Relaxed surfaces of RhIrGe (Pnma)

Miller indices refer to the conventional cell with roughly a = 5.5 Å, b = 4.0 Å, c = 7.6 Å. A slab's termination, or an adsorbate's site, needn't be the most stable one. Unless it was free, the lattice is the bulk crystal's, which may come from another functional.

A (210) slab (16 Ge, 16 Ir and 16 Rh atoms), relaxed in r2SCAN:
48
Lattice="7.5813 0 0 0 9.7871 0 0 0 22.0408" pbc="T T F"
Ge 2.883 1.43 7.155
Ge 0.907 6.323 7.155
Rh 1.453 3.888 7.346
Rh 2.338 8.781 7.346
Ir 0.469 1.04 7.611
Ir 3.322 5.933 7.611
Ge 6.67 3.104 7.831
Ge 4.702 7.998 7.831
Ir 4.197 3.404 7.868
Ir 7.175 8.298 7.868
Rh 5.284 0.673 7.97
Rh 6.088 5.567 7.97
Rh 2.146 2.193 9.465
Rh 1.645 7.087 9.465
Ge 2.989 4.613 9.635
Ge 0.802 9.507 9.635
Ir 0.527 4.5 9.794
Ir 3.264 9.394 9.794
Ge 4.538 1.755 10.127
Ir 7.028 1.897 10.127
Ge 6.834 6.649 10.127
Ir 4.344 6.791 10.127
Rh 5.402 4.167 10.295
Rh 5.97 9.061 10.295
Rh 1.612 0.726 11.746
Rh 2.179 5.62 11.746
Ir 3.237 2.996 11.914
Ge 0.747 3.138 11.913
Ir 0.553 7.89 11.914
Ge 3.044 8.032 11.913
Ir 4.317 0.393 12.247
Ir 7.054 5.287 12.247
Ge 6.779 0.281 12.406
Ge 4.593 5.174 12.406
Rh 5.936 2.7 12.576
Rh 5.436 7.594 12.576
Rh 1.493 4.22 14.07
Rh 2.297 9.114 14.07
Ir 0.407 1.49 14.173
Ge 2.879 1.789 14.21
Ir 3.384 6.383 14.173
Ge 0.911 6.683 14.21
Ir 4.259 3.854 14.43
Ir 7.113 8.748 14.43
Rh 5.244 1.006 14.695
Rh 6.128 5.899 14.695
Ge 6.674 3.464 14.885
Ge 4.698 8.357 14.885

A (210) slab with H2O added as an adsorbate (16 Ge, 2 H, 16 Ir, 1 O and 16 Rh atoms), relaxed in r2SCAN with the first 24 atoms held:
51
Lattice="7.5813 0 0 0 9.7871 0 0 0 22.0408" pbc="T T F"
Ge 2.883 1.43 5.905
Ge 0.907 6.323 5.905
Rh 1.453 3.888 6.096
Rh 2.338 8.781 6.096
Ir 0.469 1.04 6.361
Ir 3.322 5.933 6.361
Ge 6.67 3.104 6.581
Ir 4.197 3.404 6.618
Ge 4.702 7.998 6.581
Ir 7.175 8.298 6.618
Rh 5.284 0.673 6.72
Rh 6.088 5.567 6.72
Rh 2.146 2.193 8.215
Rh 1.645 7.087 8.215
Ge 2.989 4.613 8.385
Ge 0.802 9.507 8.385
Ir 0.527 4.5 8.544
Ir 3.264 9.394 8.544
Ge 4.538 1.755 8.877
Ir 7.028 1.897 8.877
Ge 6.834 6.649 8.877
Ir 4.344 6.791 8.877
Rh 5.402 4.167 9.045
Rh 5.97 9.061 9.045
Rh 1.611 0.73 10.494
Rh 2.18 5.628 10.494
Ir 3.239 3.002 10.67
Ge 0.747 3.141 10.652
Ir 0.555 7.896 10.658
Ge 3.047 8.045 10.657
Ir 4.326 0.406 11.015
Ir 7.06 5.286 11.009
Ge 4.594 5.179 11.149
Ge 6.777 0.286 11.171
Rh 5.94 2.695 11.335
Rh 5.437 7.595 11.322
Rh 1.517 4.219 12.806
Rh 2.282 9.108 12.809
Ir 0.408 1.502 12.931
Ir 3.374 6.382 12.917
Ge 2.873 1.794 12.952
Ge 0.906 6.69 12.954
Ir 4.275 3.863 13.182
Ir 7.105 8.745 13.182
Rh 6.114 5.939 13.449
Rh 5.191 1.015 13.509
Ge 6.719 3.534 13.576
Ge 4.679 8.365 13.606
H 6.513 1.041 15.826
O 5.554 1.153 15.808
H 5.404 2.08 16.03

A (210) slab with NH3 added as an adsorbate (16 Ge, 3 H, 16 Ir, 1 N and 16 Rh atoms), relaxed in r2SCAN with the first 24 atoms held:
52
Lattice="7.5813 0 0 0 9.7871 0 0 0 22.0408" pbc="T T F"
Ge 2.883 1.43 5.905
Ge 0.907 6.323 5.905
Rh 1.453 3.888 6.096
Rh 2.338 8.781 6.096
Ir 0.469 1.04 6.361
Ir 3.322 5.933 6.361
Ge 6.67 3.104 6.581
Ir 4.197 3.404 6.618
Ge 4.702 7.998 6.581
Ir 7.175 8.298 6.618
Rh 5.284 0.673 6.72
Rh 6.088 5.567 6.72
Rh 2.146 2.193 8.215
Rh 1.645 7.087 8.215
Ge 2.989 4.613 8.385
Ge 0.802 9.507 8.385
Ir 0.527 4.5 8.544
Ir 3.264 9.394 8.544
Ge 4.538 1.755 8.877
Ir 7.028 1.897 8.877
Ge 6.834 6.649 8.877
Ir 4.344 6.791 8.877
Rh 5.402 4.167 9.045
Rh 5.97 9.061 9.045
Rh 1.621 0.724 10.493
Rh 2.206 5.62 10.485
Ge 0.755 3.133 10.629
Ir 3.256 3.004 10.705
Ir 0.566 7.891 10.659
Ge 3.062 8.022 10.67
Ir 4.322 0.387 10.999
Ir 7.06 5.291 10.993
Ge 6.784 0.271 11.154
Ge 4.61 5.12 11.233
Rh 5.94 2.704 11.341
Rh 5.456 7.592 11.317
Rh 1.506 4.196 12.764
Rh 2.294 9.091 12.827
Ir 0.42 1.465 12.921
Ge 2.897 1.726 12.922
Ir 3.386 6.444 12.886
Ge 0.921 6.665 12.944
Ir 7.133 8.731 13.181
Ir 4.255 3.777 13.284
Rh 5.272 0.973 13.45
Rh 6.16 5.909 13.444
Ge 6.746 3.483 13.578
Ge 4.727 8.353 13.658
N 3.766 4.146 15.368
H 3.621 5.148 15.472
H 2.905 3.671 15.613
H 4.5 3.844 15.998

A (210) slab with NH3 added as an adsorbate (16 Ge, 3 H, 16 Ir, 1 N and 16 Rh atoms), relaxed in r2SCAN with the first 24 atoms held:
52
Lattice="7.5813 0 0 0 9.7871 0 0 0 22.0408" pbc="T T F"
Ge 2.883 1.43 5.905
Ge 0.907 6.323 5.905
Rh 1.453 3.888 6.096
Rh 2.338 8.781 6.096
Ir 0.469 1.04 6.361
Ir 3.322 5.933 6.361
Ge 6.67 3.104 6.581
Ir 4.197 3.404 6.618
Ge 4.702 7.998 6.581
Ir 7.175 8.298 6.618
Rh 5.284 0.673 6.72
Rh 6.088 5.567 6.72
Rh 2.146 2.193 8.215
Rh 1.645 7.087 8.215
Ge 2.989 4.613 8.385
Ge 0.802 9.507 8.385
Ir 0.527 4.5 8.544
Ir 3.264 9.394 8.544
Ge 4.538 1.755 8.877
Ir 7.028 1.897 8.877
Ge 6.834 6.649 8.877
Ir 4.344 6.791 8.877
Rh 5.402 4.167 9.045
Rh 5.97 9.061 9.045
Rh 1.612 0.732 10.492
Rh 2.178 5.631 10.493
Ir 3.24 3.007 10.668
Ge 0.745 3.141 10.655
Ir 0.554 7.899 10.659
Ge 3.047 8.048 10.653
Ir 4.319 0.412 11.027
Ir 7.059 5.285 11.008
Ge 4.592 5.18 11.149
Ge 6.771 0.291 11.175
Rh 5.939 2.691 11.34
Rh 5.438 7.594 11.319
Rh 1.516 4.229 12.804
Rh 2.276 9.103 12.803
Ir 0.43 1.509 12.92
Ge 2.896 1.788 12.935
Ir 3.373 6.386 12.917
Ge 0.904 6.696 12.952
Ir 4.269 3.872 13.184
Ir 7.102 8.75 13.185
Rh 6.114 5.939 13.447
Rh 5.21 1.047 13.563
Ge 6.717 3.532 13.577
Ge 4.671 8.386 13.573
N 5.456 1.186 15.743
H 6.436 1.045 15.959
H 5.179 2.104 16.074
H 4.914 0.489 16.238
